Relaxed structures from a DFT study of an adatom of H on free-standing monolayer 2H-WSe2

They can include metastable forms and reference structures, such as a clean host or a free molecule. Learned potentials proposed many of the starting structures, and made any amorphous part.

A slab (HSe72W36, net moment 1 μB), relaxed in HSE06:
109
Lattice="19.7233 0 0 -9.8616 17.0809 0 0 0 19" pbc="T T F"
Se 13.144 1.9 7.249
Se 16.437 1.924 7.23
Se 4.908 16.118 7.23
Se 0.005 1.878 7.298
Se 3.283 1.897 7.279
Se 6.569 1.898 7.267
Se 9.855 1.898 7.256
Se -1.637 4.74 7.273
Se 1.643 4.738 7.28
Se 4.928 4.745 7.273
Se 8.214 4.747 7.264
Se 11.502 4.75 7.256
Se 14.791 4.756 7.253
Se -3.284 7.593 7.265
Se 0.003 7.589 7.273
Se 3.288 7.591 7.276
Se 6.573 7.594 7.273
Se 9.859 7.596 7.267
Se 13.148 7.596 7.262
Se -4.932 10.441 7.269
Se -1.642 10.437 7.269
Se 1.647 10.437 7.273
Se 4.936 10.442 7.28
Se 8.217 10.442 7.279
Se 11.504 10.442 7.272
Se -6.581 13.289 7.278
Se -3.29 13.284 7.269
Se 0 13.282 7.265
Se 3.295 13.282 7.273
Se 6.594 13.291 7.297
Se 9.853 13.295 7.301
Se -8.231 16.135 7.301
Se -4.935 16.131 7.272
Se -1.648 16.13 7.262
Se 1.634 16.127 7.253
Se 8.228 16.126 7.313
W 3.296 0.002 8.941
W 6.576 -0.001 8.928
W 9.86 0 8.919
W 16.391 0.026 8.858
W 1.645 2.844 8.948
W 4.931 2.847 8.935
W 8.218 2.847 8.923
W 11.502 2.849 8.913
W 18.079 2.838 8.935
W 14.791 2.854 8.907
W 0 5.694 8.937
W 3.288 5.693 8.937
W 6.574 5.694 8.931
W 9.861 5.694 8.923
W 13.148 5.695 8.919
W 16.434 5.693 8.924
W -4.93 8.54 8.926
W -1.643 8.54 8.931
W 1.644 8.54 8.936
W 4.932 8.54 8.937
W 8.218 8.54 8.935
W 11.507 8.539 8.928
W -6.573 11.387 8.935
W -3.286 11.386 8.93
W 0.001 11.387 8.931
W 3.287 11.387 8.937
W 6.578 11.387 8.948
W 9.864 11.378 8.941
W -4.93 14.233 8.935
W -1.643 14.234 8.926
W 1.643 14.236 8.924
W 4.938 14.239 8.935
W 3.28 17.078 8.907
W -8.212 14.231 8.955
W 8.225 14.238 8.987
W 9.862 17.072 8.987
Se -0.004 1.916 10.616
Se 3.296 1.9 10.605
Se 6.58 1.898 10.59
Se 9.865 1.899 10.58
Se 13.148 1.898 10.566
Se 16.423 1.883 10.569
Se -1.652 4.743 10.59
Se 1.644 4.749 10.601
Se 4.934 4.745 10.596
Se 8.222 4.743 10.587
Se 11.506 4.741 10.58
Se 14.788 4.74 10.58
Se -3.289 7.588 10.588
Se -0.002 7.592 10.596
Se 3.287 7.592 10.598
Se 6.576 7.588 10.596
Se 9.865 7.587 10.59
Se 13.151 7.587 10.586
Se -4.927 10.434 10.591
Se -1.643 10.438 10.592
Se 1.642 10.44 10.596
Se 4.927 10.436 10.601
Se 8.221 10.43 10.605
Se 11.513 10.428 10.597
Se -6.562 13.278 10.605
Se -3.282 13.284 10.591
Se 0.002 13.288 10.588
Se 3.285 13.293 10.59
Se 6.557 13.28 10.616
Se 9.878 13.26 10.615
Se -8.188 16.13 10.615
Se -4.919 16.13 10.597
Se -1.638 16.133 10.586
Se 1.645 16.138 10.58
Se 4.937 16.151 10.569
Se 8.303 16.083 10.762
H 9.334 15.487 11.77

A slab (HSe72W36, charge -1), relaxed in r2SCAN+rVV10:
109
Lattice="19.7951 0 0 -9.8975 17.143 0 0 0 19" pbc="T T F"
Se 9.898 1.9 7.25
Se 4.945 4.76 7.249
Se 8.245 4.757 7.241
Se 11.551 4.757 7.241
Se 14.851 4.76 7.249
Se -3.295 7.62 7.249
Se 3.296 7.62 7.249
Se 6.591 7.615 7.235
Se 9.898 7.614 7.229
Se 13.205 7.615 7.235
Se 8.232 10.466 7.205
Se 11.563 10.466 7.205
Se 0 1.895 7.266
Se 3.294 1.902 7.255
Se 6.595 1.9 7.253
Se 13.201 1.9 7.253
Se 16.501 1.902 7.255
Se -1.647 4.759 7.256
Se 1.648 4.759 7.256
Se 0 7.62 7.255
Se -4.95 10.484 7.251
Se -1.649 10.478 7.257
Se 1.65 10.478 7.257
Se 4.951 10.484 7.251
Se -6.62 13.346 7.278
Se -3.31 13.334 7.264
Se 0 13.333 7.26
Se 3.311 13.334 7.264
Se 6.621 13.346 7.278
Se 9.898 13.36 7.253
Se -8.259 16.172 7.288
Se -4.956 16.186 7.26
Se -1.652 16.187 7.257
Se 1.653 16.187 7.257
Se 4.956 16.186 7.26
Se 8.26 16.172 7.288
W 9.898 11.419 8.82
W 0 0.005 8.95
W 3.301 0.006 8.922
W 9.898 -0.001 8.918
W 16.495 0.006 8.923
W -1.649 2.857 8.925
W 1.65 2.857 8.925
W 4.946 2.859 8.916
W 8.248 2.857 8.911
W 11.548 2.857 8.911
W 14.85 2.859 8.917
W -3.299 5.716 8.915
W 0 5.716 8.92
W 3.299 5.716 8.915
W 6.599 5.716 8.907
W 9.898 5.712 8.9
W 13.197 5.716 8.907
W -4.949 8.571 8.908
W -1.649 8.572 8.919
W 1.65 8.572 8.919
W 4.95 8.571 8.908
W 8.245 8.573 8.887
W 11.55 8.573 8.887
W -3.3 11.426 8.922
W 0 11.427 8.923
W 3.301 11.426 8.922
W 6.617 11.418 8.908
W 13.179 11.419 8.908
W -4.954 14.291 8.931
W -1.651 14.284 8.923
W 1.652 14.284 8.923
W 4.955 14.291 8.931
W -3.302 17.141 8.92
W 3.303 17.141 8.921
W 8.293 14.278 8.981
W 11.503 14.278 8.98
Se 8.289 10.493 10.548
Se 11.507 10.493 10.548
Se 0 1.918 10.6
Se 3.302 1.91 10.59
Se 6.599 1.908 10.579
Se 9.898 1.908 10.578
Se 13.197 1.908 10.579
Se 16.494 1.91 10.59
Se -1.652 4.767 10.583
Se 1.652 4.767 10.583
Se 4.953 4.767 10.577
Se 8.251 4.766 10.57
Se 11.545 4.767 10.57
Se 14.843 4.767 10.577
Se -3.305 7.621 10.578
Se 0 7.621 10.584
Se 3.305 7.621 10.578
Se 6.609 7.627 10.568
Se 9.898 7.625 10.551
Se 13.187 7.627 10.567
Se -4.964 10.473 10.574
Se -1.651 10.473 10.587
Se 1.652 10.473 10.587
Se 4.965 10.473 10.574
Se -6.597 13.317 10.596
Se -3.302 13.33 10.588
Se 0 13.332 10.587
Se 3.303 13.33 10.588
Se 6.598 13.316 10.596
Se -8.245 16.205 10.615
Se -4.951 16.196 10.592
Se -1.65 16.191 10.585
Se 1.651 16.191 10.585
Se 4.952 16.196 10.593
Se 8.246 16.205 10.615
Se 9.898 13.463 10.787
H 9.899 14.78 11.795

A slab (HSe72W36, charge -1), relaxed in r2SCAN+rVV10:
109
Lattice="19.7951 0 0 -9.8975 17.143 0 0 0 19" pbc="T T F"
Se 9.895 1.903 7.242
Se 13.195 1.906 7.23
Se 16.497 1.923 7.206
Se 8.247 4.762 7.25
Se 11.547 4.765 7.241
Se 14.849 4.769 7.236
Se -3.294 7.62 7.249
Se 13.2 7.622 7.249
Se 0.002 13.328 7.249
Se -1.65 16.187 7.249
Se 1.645 16.184 7.236
Se 4.935 16.181 7.206
Se 0.003 1.877 7.28
Se 3.294 1.898 7.261
Se 6.595 1.901 7.254
Se 1.648 4.749 7.265
Se -1.641 4.755 7.252
Se 4.947 4.759 7.258
Se 0.005 7.616 7.257
Se 3.302 7.617 7.26
Se 6.6 7.622 7.257
Se 9.899 7.624 7.253
Se -4.948 10.479 7.256
Se -1.646 10.474 7.254
Se 1.654 10.473 7.257
Se 4.958 10.484 7.264
Se 8.252 10.484 7.261
Se 11.55 10.481 7.256
Se -6.605 13.338 7.267
Se -3.301 13.332 7.256
Se 3.31 13.329 7.251
Se 6.623 13.345 7.279
Se 9.89 13.352 7.29
Se -8.268 16.189 7.291
Se -4.951 16.186 7.256
Se 8.273 16.176 7.255
W 16.49 0.005 8.821
W 1.654 2.847 8.933
W 18.13 2.846 8.909
W 4.948 2.854 8.921
W 8.25 2.855 8.912
W 11.547 2.857 8.9
W 14.851 2.858 8.888
W -3.297 5.712 8.908
W 0 5.713 8.922
W 3.299 5.711 8.924
W 6.6 5.713 8.918
W 9.901 5.713 8.911
W 13.201 5.712 8.907
W -4.944 8.569 8.915
W -1.646 8.569 8.918
W 1.651 8.57 8.923
W 4.951 8.573 8.923
W 8.251 8.574 8.921
W 11.553 8.572 8.917
W -6.595 11.428 8.925
W -3.294 11.426 8.919
W 0.003 11.427 8.918
W 3.3 11.429 8.922
W 6.609 11.43 8.932
W 9.906 11.423 8.925
W -4.946 14.284 8.925
W -1.645 14.283 8.915
W 1.653 14.285 8.908
W 4.952 14.305 8.909
W -6.589 17.139 8.925
W -3.296 17.138 8.917
W 0.005 17.141 8.907
W 3.301 17.139 8.888
W -8.24 14.282 8.951
W 8.266 14.326 8.982
W 9.87 17.107 8.983
Se 4.985 16.217 10.549
Se -0.012 1.913 10.598
Se 3.306 1.898 10.594
Se 6.604 1.902 10.579
Se 9.906 1.903 10.571
Se 13.204 1.901 10.552
Se 16.492 1.862 10.55
Se -1.657 4.749 10.575
Se 14.851 4.748 10.568
Se 1.648 4.759 10.588
Se 4.952 4.759 10.585
Se 8.254 4.759 10.578
Se 11.553 4.756 10.571
Se -3.297 7.612 10.578
Se 0 7.618 10.587
Se 3.301 7.618 10.587
Se 6.602 7.618 10.584
Se 9.903 7.615 10.579
Se 13.202 7.612 10.577
Se -4.942 10.47 10.583
Se -1.645 10.474 10.583
Se 1.651 10.477 10.587
Se 4.95 10.479 10.588
Se 8.256 10.474 10.593
Se 11.555 10.469 10.591
Se -6.583 13.325 10.601
Se -3.291 13.331 10.583
Se 0.008 13.335 10.578
Se 3.307 13.346 10.575
Se 6.585 13.339 10.598
Se 9.911 13.322 10.616
Se -8.231 16.186 10.617
Se -4.939 16.188 10.591
Se -1.64 16.19 10.577
Se 1.664 16.193 10.568
Se 8.363 16.123 10.787
H 9.499 15.465 11.794

A slab (HSe72W36, charge -1, net moment 2 μB), relaxed in r2SCAN+rVV10:
109
Lattice="19.7951 0 0 -9.8975 17.143 0 0 0 19" pbc="T T F"
Se 9.894 1.904 7.246
Se 13.195 1.905 7.239
Se 16.498 1.923 7.227
Se 11.546 4.766 7.246
Se 14.847 4.769 7.243
Se 1.644 16.186 7.243
Se 4.934 16.18 7.227
Se 0.005 1.887 7.282
Se 3.297 1.902 7.267
Se 6.596 1.905 7.255
Se -1.642 4.755 7.263
Se 1.651 4.755 7.268
Se 4.947 4.761 7.261
Se 8.247 4.763 7.252
Se -3.294 7.619 7.254
Se 0.004 7.616 7.262
Se 3.302 7.617 7.264
Se 6.599 7.621 7.261
Se 9.896 7.621 7.255
Se 13.199 7.621 7.252
Se -4.948 10.477 7.258
Se -1.645 10.474 7.257
Se 1.655 10.474 7.262
Se 4.955 10.478 7.268
Se 8.249 10.479 7.267
Se 11.549 10.478 7.258
Se -6.602 13.335 7.266
Se -3.3 13.332 7.258
Se 0.002 13.329 7.254
Se 3.309 13.33 7.263
Se 6.617 13.338 7.282
Se 9.891 13.341 7.286
Se -8.257 16.192 7.286
Se -4.949 16.188 7.258
Se -1.651 16.188 7.252
Se 8.259 16.184 7.295
W 3.312 -0.001 8.928
W 9.9 -0.001 8.909
W 16.463 0.019 8.862
W 18.146 2.847 8.925
W 1.651 2.854 8.936
W 4.951 2.857 8.923
W 8.249 2.857 8.913
W 11.546 2.858 8.904
W 14.846 2.862 8.9
W 0.003 5.713 8.926
W 3.301 5.713 8.926
W 6.601 5.713 8.92
W 9.898 5.713 8.913
W 13.199 5.713 8.909
W 16.495 5.712 8.915
W -4.945 8.57 8.916
W -1.647 8.57 8.92
W 1.652 8.57 8.925
W 4.951 8.571 8.926
W 8.25 8.57 8.923
W 11.55 8.57 8.917
W -6.597 11.427 8.924
W -3.294 11.426 8.919
W 0.003 11.427 8.92
W 3.302 11.427 8.926
W 6.602 11.429 8.936
W 9.905 11.418 8.928
W -8.242 14.282 8.942
W -4.946 14.285 8.924
W -1.646 14.284 8.916
W 1.651 14.288 8.915
W 4.958 14.291 8.925
W -3.297 17.141 8.917
W 3.294 17.141 8.9
W 8.255 14.29 8.969
W 9.898 17.135 8.969
Se -0.002 1.918 10.606
Se 3.309 1.904 10.592
Se 6.606 1.904 10.579
Se 9.902 1.904 10.571
Se 13.197 1.905 10.561
Se 16.485 1.893 10.565
Se -1.654 4.758 10.581
Se 1.652 4.765 10.591
Se 4.953 4.761 10.585
Se 8.253 4.759 10.578
Se 11.549 4.759 10.571
Se 14.844 4.757 10.572
Se -3.299 7.616 10.579
Se -0.001 7.619 10.586
Se 3.301 7.618 10.588
Se 6.602 7.616 10.585
Se 9.902 7.613 10.579
Se 13.2 7.613 10.576
Se -4.944 10.471 10.581
Se -1.646 10.474 10.582
Se 1.65 10.477 10.587
Se 4.948 10.473 10.591
Se 8.254 10.468 10.592
Se 11.556 10.466 10.587
Se -6.585 13.326 10.593
Se -3.292 13.332 10.581
Se 0.003 13.335 10.579
Se 3.3 13.339 10.581
Se 6.586 13.329 10.606
Se 9.912 13.31 10.602
Se -8.22 16.189 10.602
Se -4.936 16.188 10.587
Se -1.643 16.19 10.576
Se 1.653 16.195 10.572
Se 4.954 16.206 10.565
Se 8.318 16.15 10.723
H 9.355 15.551 11.773

A slab (HSe72W36, charge -1), relaxed in HSE06:
109
Lattice="19.7233 0 0 -9.8616 17.0809 0 0 0 19" pbc="T T F"
Se 9.855 1.898 7.242
Se 13.143 1.901 7.229
Se 16.435 1.922 7.202
Se 11.502 4.751 7.242
Se 14.792 4.754 7.235
Se -3.285 7.595 7.249
Se 13.148 7.597 7.25
Se -0.002 13.282 7.25
Se -1.648 16.13 7.25
Se 1.635 16.128 7.235
Se 4.909 16.121 7.202
Se 0 1.868 7.285
Se 3.279 1.894 7.264
Se 6.567 1.897 7.256
Se -1.638 4.74 7.251
Se 1.639 4.733 7.267
Se 4.925 4.744 7.26
Se 8.213 4.747 7.252
Se 0.002 7.59 7.258
Se 3.287 7.592 7.262
Se 6.572 7.596 7.26
Se 9.859 7.598 7.255
Se -4.933 10.442 7.257
Se -1.643 10.438 7.255
Se 1.646 10.437 7.258
Se 4.938 10.448 7.267
Se 8.218 10.448 7.264
Se 11.505 10.445 7.259
Se -6.583 13.29 7.269
Se -3.292 13.285 7.257
Se 3.294 13.282 7.251
Se 6.6 13.301 7.285
Se 9.85 13.306 7.296
Se -8.242 16.132 7.296
Se -4.937 16.129 7.259
Se 8.245 16.116 7.258
W 16.425 0.007 8.807
W 3.294 0 8.925
W 9.862 -0.001 8.904
W 1.645 2.839 8.932
W 4.927 2.845 8.92
W 8.217 2.847 8.91
W 11.502 2.849 8.896
W 14.794 2.849 8.883
W 18.061 2.839 8.905
W -3.288 5.694 8.904
W -0.004 5.694 8.92
W 3.284 5.693 8.922
W 6.573 5.694 8.917
W 9.861 5.695 8.909
W 13.15 5.693 8.904
W -4.93 8.54 8.912
W -1.644 8.54 8.915
W 1.642 8.541 8.921
W 4.93 8.544 8.922
W 8.218 8.544 8.92
W 11.508 8.542 8.915
W -6.573 11.387 8.924
W -3.286 11.386 8.917
W 0 11.387 8.915
W 3.285 11.391 8.92
W 6.582 11.39 8.932
W 9.865 11.382 8.925
W -4.93 14.233 8.924
W -1.642 14.233 8.912
W 1.643 14.235 8.904
W 4.928 14.254 8.905
W -3.287 17.078 8.915
W 3.286 17.079 8.883
W -8.211 14.23 8.951
W 8.236 14.278 8.988
W 9.833 17.043 8.988
Se 16.429 1.85 10.538
Se 13.154 1.895 10.543
Se 4.969 16.162 10.538
Se -0.018 1.91 10.593
Se 3.291 1.895 10.591
Se 6.578 1.897 10.574
Se 9.867 1.898 10.564
Se -1.655 4.734 10.568
Se 1.638 4.744 10.583
Se 4.931 4.744 10.58
Se 8.221 4.743 10.572
Se 11.508 4.74 10.564
Se 14.794 4.731 10.56
Se -3.288 7.585 10.572
Se -0.004 7.591 10.581
Se 3.286 7.592 10.582
Se 6.575 7.592 10.58
Se 9.864 7.589 10.574
Se 13.151 7.585 10.571
Se -4.927 10.433 10.578
Se -1.642 10.437 10.577
Se 1.642 10.442 10.581
Se 4.928 10.443 10.583
Se 8.223 10.437 10.59
Se 11.51 10.432 10.585
Se -6.56 13.277 10.596
Se -3.281 13.284 10.578
Se 0.005 13.289 10.572
Se 3.291 13.301 10.568
Se 6.555 13.294 10.593
Se 9.876 13.271 10.612
Se -8.199 16.126 10.612
Se -4.923 16.131 10.585
Se -1.637 16.133 10.571
Se 1.656 16.137 10.56
Se 8.345 16.059 10.808
H 9.464 15.413 11.798

A slab (HSe72W36, charge -2, net moment 1 μB), relaxed in r2SCAN+rVV10:
109
Lattice="19.7951 0 0 -9.8975 17.143 0 0 0 19" pbc="T T F"
Se 3.293 1.899 7.234
Se 6.596 1.9 7.238
Se 9.898 1.899 7.227
Se 13.2 1.9 7.238
Se 16.502 1.899 7.234
Se -1.647 4.757 7.238
Se 1.647 4.757 7.238
Se 4.946 4.759 7.231
Se 8.245 4.757 7.22
Se 11.55 4.757 7.22
Se 14.849 4.759 7.231
Se -3.295 7.621 7.231
Se 0 7.619 7.231
Se 3.295 7.621 7.231
Se 6.593 7.615 7.212
Se 9.898 7.615 7.211
Se 13.203 7.615 7.212
Se -4.951 10.485 7.232
Se -1.65 10.479 7.236
Se 1.651 10.479 7.237
Se 4.951 10.485 7.232
Se 8.235 10.467 7.182
Se 11.56 10.467 7.182
Se -3.311 13.333 7.24
Se 0 13.333 7.242
Se 3.311 13.333 7.24
Se 9.898 13.356 7.217
Se -4.957 16.185 7.242
Se -1.652 16.185 7.239
Se 1.653 16.185 7.239
Se 4.957 16.185 7.242
Se 0 1.893 7.25
Se -6.627 13.35 7.267
Se 6.627 13.35 7.267
Se -8.26 16.169 7.273
Se 8.26 16.169 7.273
W 9.898 11.427 8.797
W 0 0.002 8.932
W 3.301 0.008 8.904
W 9.898 0.001 8.897
W 16.494 0.008 8.904
W 1.655 2.854 8.905
W 4.938 2.856 8.896
W 8.255 2.859 8.89
W 11.54 2.859 8.89
W 14.857 2.856 8.896
W 18.14 2.854 8.905
W -3.3 5.715 8.893
W 0 5.719 8.898
W 3.3 5.715 8.893
W 6.602 5.719 8.884
W 9.898 5.708 8.877
W 13.193 5.719 8.884
W -1.643 8.572 8.896
W 1.643 8.572 8.896
W 4.957 8.571 8.885
W 8.241 8.576 8.864
W 11.554 8.576 8.864
W 14.838 8.571 8.885
W -3.3 11.43 8.9
W 0 11.424 8.901
W 3.3 11.43 8.9
W 6.622 11.413 8.886
W 13.173 11.413 8.886
W -4.945 14.29 8.911
W -1.658 14.28 8.902
W 1.658 14.28 8.902
W 4.945 14.29 8.911
W -3.303 17.138 8.9
W 3.303 17.138 8.9
W 8.318 14.272 8.963
W 11.477 14.272 8.964
Se 8.251 4.767 10.547
Se 11.544 4.767 10.547
Se 6.61 7.627 10.545
Se 9.898 7.627 10.523
Se 13.185 7.627 10.545
Se -4.965 10.474 10.549
Se 4.966 10.474 10.549
Se 8.291 10.493 10.526
Se 11.504 10.494 10.526
Se 0 1.919 10.577
Se 3.301 1.909 10.571
Se 6.601 1.909 10.552
Se 9.898 1.907 10.557
Se 13.194 1.909 10.552
Se 16.494 1.909 10.571
Se -1.652 4.767 10.558
Se 1.653 4.767 10.558
Se 4.955 4.767 10.551
Se 14.84 4.767 10.551
Se -3.305 7.623 10.551
Se 0 7.62 10.562
Se 3.305 7.623 10.551
Se -1.653 10.473 10.563
Se 1.653 10.473 10.563
Se -6.602 13.317 10.568
Se -3.302 13.328 10.569
Se 0 13.332 10.561
Se 3.302 13.328 10.569
Se 6.602 13.317 10.568
Se -8.243 16.204 10.594
Se -4.951 16.194 10.57
Se -1.65 16.189 10.56
Se 1.65 16.189 10.56
Se 4.951 16.194 10.57
Se 8.243 16.204 10.594
Se 9.898 13.455 10.783
H 9.897 14.756 11.818

A slab (HSe72W36, net moment 1 μB), relaxed in r2SCAN+rVV10:
109
Lattice="19.7951 0 0 -9.8975 17.143 0 0 0 19" pbc="T T F"
Se 3.332 1.913 7.833
Se 6.613 1.907 7.833
Se 9.901 1.901 7.833
Se 13.195 1.89 7.836
Se 0.08 1.95 7.798
Se 14.854 4.746 7.836
Se -1.639 4.76 7.823
Se 1.674 4.784 7.834
Se 4.967 4.771 7.833
Se 8.26 4.765 7.834
Se 11.556 4.756 7.837
Se -3.298 7.609 7.838
Se 0.003 7.616 7.835
Se 3.309 7.629 7.834
Se 6.608 7.626 7.835
Se 9.904 7.622 7.834
Se 13.2 7.614 7.835
Se -4.953 10.473 7.834
Se -1.656 10.469 7.834
Se 1.641 10.47 7.833
Se 4.948 10.479 7.833
Se 8.248 10.485 7.837
Se 11.545 10.48 7.834
Se -6.606 13.338 7.838
Se -3.307 13.329 7.834
Se -0.014 13.324 7.832
Se 3.281 13.319 7.838
Se 6.586 13.338 7.836
Se 9.889 13.347 7.835
Se 4.876 16.147 7.765
Se -8.243 16.199 7.821
Se -4.949 16.193 7.835
Se -1.658 16.185 7.833
Se 1.629 16.181 7.838
Se 16.504 1.883 7.852
Se 8.233 16.207 7.852
W 3.301 0.006 9.499
W 6.599 0.001 9.499
W 0.056 0.053 9.5
H 18.261 1.013 9.499
W 11.55 2.846 9.5
W 14.839 2.845 9.5
W -1.576 2.876 9.5
W 1.695 2.882 9.5
W 4.972 2.867 9.499
W 8.258 2.859 9.499
W -3.287 5.697 9.5
W 0.007 5.711 9.5
W 3.32 5.728 9.5
W 6.611 5.721 9.499
W 9.907 5.717 9.5
W 13.207 5.709 9.5
W -1.649 8.565 9.5
W 1.652 8.57 9.5
W 4.957 8.578 9.5
W 8.256 8.577 9.499
W 11.551 8.573 9.5
W 14.846 8.567 9.5
W -3.305 11.424 9.499
W -0.008 11.422 9.5
W 3.29 11.416 9.5
W 6.591 11.435 9.5
W 9.899 11.439 9.499
W 13.194 11.428 9.499
W -8.255 14.304 9.499
W -4.953 14.288 9.499
W -1.658 14.28 9.499
W 1.63 14.273 9.5
W 4.923 14.296 9.5
W 8.235 14.284 9.5
W 6.423 17.043 9.5
W -0.015 17.139 9.5
W 3.296 17.114 9.5
Se 16.504 1.883 11.148
Se 8.233 16.207 11.148
Se 0.08 1.95 11.201
Se 3.332 1.913 11.165
Se 6.613 1.906 11.165
Se 9.9 1.901 11.166
Se 13.195 1.89 11.164
Se 14.854 4.746 11.164
Se -1.639 4.76 11.177
Se 1.674 4.784 11.166
Se 4.967 4.771 11.166
Se 8.26 4.765 11.164
Se 11.556 4.756 11.162
Se -3.298 7.609 11.162
Se 0.003 7.616 11.164
Se 3.309 7.629 11.166
Se 6.608 7.626 11.165
Se 9.904 7.622 11.165
Se 13.2 7.615 11.165
Se -4.953 10.473 11.165
Se -1.656 10.469 11.165
Se 1.641 10.47 11.166
Se 4.948 10.479 11.167
Se 8.248 10.485 11.162
Se 11.546 10.48 11.165
Se -6.606 13.338 11.161
Se -3.307 13.329 11.164
Se -0.014 13.324 11.167
Se 3.281 13.319 11.161
Se 6.586 13.338 11.164
Se 9.889 13.347 11.164
Se 4.876 16.147 11.235
Se -8.242 16.199 11.178
Se -4.949 16.193 11.164
Se -1.658 16.185 11.166
Se 1.629 16.181 11.161

A slab (HSe72W36, net moment 1 μB), relaxed in HSE06:
109
Lattice="19.7233 0 0 -9.8616 17.0809 0 0 0 19" pbc="T T F"
Se 0.087 1.949 7.802
Se 3.325 1.908 7.837
Se 6.592 1.901 7.837
Se 9.866 1.894 7.837
Se 13.15 1.882 7.841
Se -1.629 4.747 7.825
Se 8.232 4.749 7.838
Se 11.516 4.739 7.842
Se 14.803 4.728 7.84
Se 1.671 4.772 7.838
Se 4.951 4.756 7.837
Se -3.286 7.581 7.843
Se 0.003 7.59 7.839
Se 3.298 7.603 7.837
Se 6.585 7.599 7.838
Se 9.869 7.594 7.838
Se 13.152 7.586 7.839
Se -4.936 10.435 7.838
Se -1.652 10.431 7.838
Se 1.634 10.432 7.837
Se 4.929 10.442 7.836
Se 8.218 10.448 7.84
Se 11.503 10.442 7.837
Se -6.582 13.291 7.841
Se -3.296 13.281 7.838
Se -0.016 13.275 7.836
Se 3.265 13.267 7.841
Se 6.561 13.292 7.839
Se 9.852 13.302 7.837
Se -8.208 16.143 7.823
Se -4.929 16.135 7.837
Se -1.653 16.126 7.837
Se 1.617 16.121 7.841
Se 4.845 16.082 7.765
Se 16.451 1.872 7.865
Se 8.203 16.158 7.863
W 3.293 0.007 9.499
W 6.575 0.002 9.5
W 0.065 0.059 9.499
H 18.216 1.026 9.501
W 8.231 2.849 9.5
W 11.509 2.835 9.501
W 14.787 2.835 9.501
W -1.56 2.873 9.501
W 1.696 2.877 9.5
W 4.958 2.857 9.5
W -3.273 5.676 9.501
W 0.009 5.694 9.501
W 3.311 5.71 9.5
W 6.59 5.701 9.5
W 9.872 5.696 9.5
W 13.161 5.688 9.501
W -1.643 8.535 9.501
W 1.646 8.539 9.5
W 4.94 8.548 9.5
W 8.226 8.547 9.499
W 11.509 8.542 9.499
W 14.791 8.536 9.5
W -3.294 11.383 9.5
W -0.01 11.38 9.5
W 3.276 11.373 9.5
W 6.566 11.394 9.499
W 9.863 11.4 9.498
W 13.145 11.388 9.499
W -4.935 14.237 9.499
W -1.654 14.228 9.5
W 1.621 14.22 9.5
W 4.898 14.238 9.5
W 8.206 14.234 9.499
W -8.226 14.255 9.498
W 3.275 17.05 9.501
W 6.381 16.969 9.5
W -0.017 17.078 9.5
Se 16.452 1.871 11.137
Se 8.203 16.157 11.135
Se 0.088 1.948 11.198
Se 3.325 1.907 11.162
Se 6.591 1.9 11.163
Se 9.865 1.894 11.164
Se 13.149 1.882 11.16
Se -1.629 4.747 11.176
Se 8.231 4.749 11.162
Se 11.515 4.739 11.159
Se 14.803 4.728 11.162
Se 1.672 4.771 11.163
Se 4.951 4.755 11.163
Se -3.286 7.581 11.158
Se 0.003 7.591 11.162
Se 3.299 7.603 11.163
Se 6.585 7.6 11.161
Se 9.869 7.595 11.162
Se 13.152 7.587 11.162
Se -4.936 10.436 11.161
Se -1.652 10.432 11.162
Se 1.634 10.432 11.163
Se 4.93 10.442 11.163
Se 8.219 10.449 11.157
Se 11.503 10.443 11.16
Se -6.583 13.291 11.156
Se -3.297 13.281 11.161
Se -0.016 13.275 11.164
Se 3.265 13.267 11.159
Se 6.562 13.292 11.159
Se 9.853 13.302 11.16
Se -8.208 16.142 11.175
Se -4.929 16.135 11.161
Se -1.654 16.126 11.163
Se 1.617 16.121 11.16
Se 4.845 16.081 11.235
